Relaxed surfaces of CuPt2Sn2InHf3 (P3m1)

Miller indices refer to the conventional cell with roughly a = 4.5 Å, c = 10.9 Å. A slab's termination, or an adsorbate's site, needn't be the most stable one. Unless it was free, the lattice is the bulk crystal's, which may come from another functional.

A (0001) slab (1 Cu, 3 Hf, 1 In, 2 Pt and 2 Sn atoms), relaxed in r2SCAN with the first 3 atoms held:
9
Lattice="4.4502 0 0 -2.2251 3.854 0 0 0 24.0458" pbc="T T F"
Sn 0 0 10.971
Pt 0 2.569 11.932
Hf 2.225 1.285 12.866
In 2.225 1.285 7.711
Cu 0 0 8.339
Hf 0 2.569 9.166
Sn 0 2.569 14.686
Pt 2.225 1.285 15.684
Hf 0 0 16.433

A (11-20) slab (5 Cu, 15 Hf, 5 In, 10 Pt and 10 Sn atoms), relaxed in r2SCAN:
45
Lattice="7.7079 0 0 0 10.8886 0 0 0 23.9003" pbc="T T F"
Sn 2.488 6.402 7.2
Sn 7.602 2.72 7.281
Hf 0.066 8.201 7.55
Cu 0.006 0.002 7.607
Pt 2.589 3.603 7.631
Hf 5.109 4.533 7.569
Pt 5.175 7.231 7.612
In 5.249 9.992 7.561
Hf 2.411 0.94 7.674
Cu 3.853 0.005 9.714
Hf 6.46 0.906 9.719
Pt 6.41 3.635 9.728
Hf 1.305 4.531 9.689
Pt 1.286 7.283 9.718
Hf 3.851 8.168 9.672
Sn 3.885 2.614 9.757
Sn 6.464 6.355 9.75
In 1.293 10.041 9.772
Cu 7.707 0.023 11.95
Hf 2.553 0.873 11.95
Sn 0.013 2.665 11.95
Pt 2.587 3.601 11.95
Hf 5.134 4.546 11.95
Sn 2.57 6.358 11.95
Pt 5.145 7.271 11.95
Hf 0.007 8.227 11.95
In 5.14 10.056 11.95
Sn 3.885 2.614 14.143
Sn 6.464 6.355 14.15
In 1.293 10.041 14.128
Cu 3.853 0.005 14.186
Hf 6.46 0.906 14.181
Pt 6.41 3.635 14.173
Hf 1.305 4.531 14.211
Pt 1.286 7.283 14.183
Hf 3.851 8.168 14.228
Hf 2.411 0.94 16.226
Cu 0.006 0.002 16.293
Pt 2.589 3.603 16.269
Hf 5.109 4.533 16.331
Pt 5.175 7.231 16.289
In 5.249 9.992 16.34
Hf 0.066 8.201 16.351
Sn 7.602 2.72 16.619
Sn 2.488 6.402 16.7

A (01-11) slab (3 Cu, 9 Hf, 3 In, 6 Pt and 6 Sn atoms), relaxed in r2SCAN with the first 9 atoms held:
27
Lattice="4.4502 0 0 -2.2251 11.5505 0 0 0 24.1227" pbc="T T F"
In 0 0.076 11.133
Sn 2.225 3.776 11.186
Sn 0 7.716 11.154
Cu 2.225 1.302 12.062
Pt 0 5.111 12.076
Pt 2.225 9.006 12.061
Hf 0 2.531 12.99
Hf 2.225 6.42 12.976
Hf 0 10.318 12.959
Sn 2.225 6.433 7.688
Sn 0 2.492 7.764
In 0 10.331 7.756
Cu 0 0.022 8.457
Pt 2.225 3.836 8.481
Pt 0 7.709 8.47
Hf 2.225 1.254 9.314
Hf 0 5.131 9.287
Hf 2.225 9.024 9.285
In 2.225 1.355 14.734
Sn 0 5.069 14.803
Sn 2.225 8.997 14.78
Cu 0 2.584 15.769
Pt 2.225 6.4 15.793
Pt 0 10.293 15.784
Hf 0 0.039 16.443
Hf 2.225 3.823 16.453
Hf 0 7.715 16.501

A (10-12) slab (4 Cu, 12 Hf, 4 In, 8 Pt and 8 Sn atoms), relaxed in r2SCAN with the first 15 atoms held:
36
Lattice="4.4502 0 0 0 13.3407 0 0 0 27.6097" pbc="T T F"
Sn 0 2.227 12.242
Hf 2.225 8.852 12.21
Sn 0 11.043 12.187
Hf 2.225 13.333 12.234
Hf 2.225 4.48 12.263
In 0 6.726 12.279
Pt 2.225 2.231 13.819
Cu 2.225 6.675 13.817
Pt 2.225 11.086 13.791
Sn 2.225 8.817 15.333
Sn 2.225 0 15.388
Hf 0 2.253 15.408
In 2.225 4.499 15.425
Hf 0 6.625 15.355
Hf 0 11.106 15.38
Pt 2.225 2.227 7.843
Sn 2.225 4.714 8.882
Sn 2.225 13.072 8.858
In 2.225 8.897 9.089
Hf 0 11.024 9.147
Hf 0 2.234 9.187
Hf 0 6.744 9.201
Pt 0 4.49 10.687
Cu 0 8.89 10.728
Pt 0 13.293 10.664
Cu 0 4.478 16.934
Pt 0 8.861 16.918
Pt 0 13.335 16.978
Hf 2.225 4.642 18.417
Hf 2.225 8.703 18.47
Hf 2.225 13.326 18.518
In 0 2.356 18.619
Sn 0 6.607 18.639
Sn 0 11.051 18.581
Cu 2.225 2.332 19.847
Pt 2.225 10.999 19.886
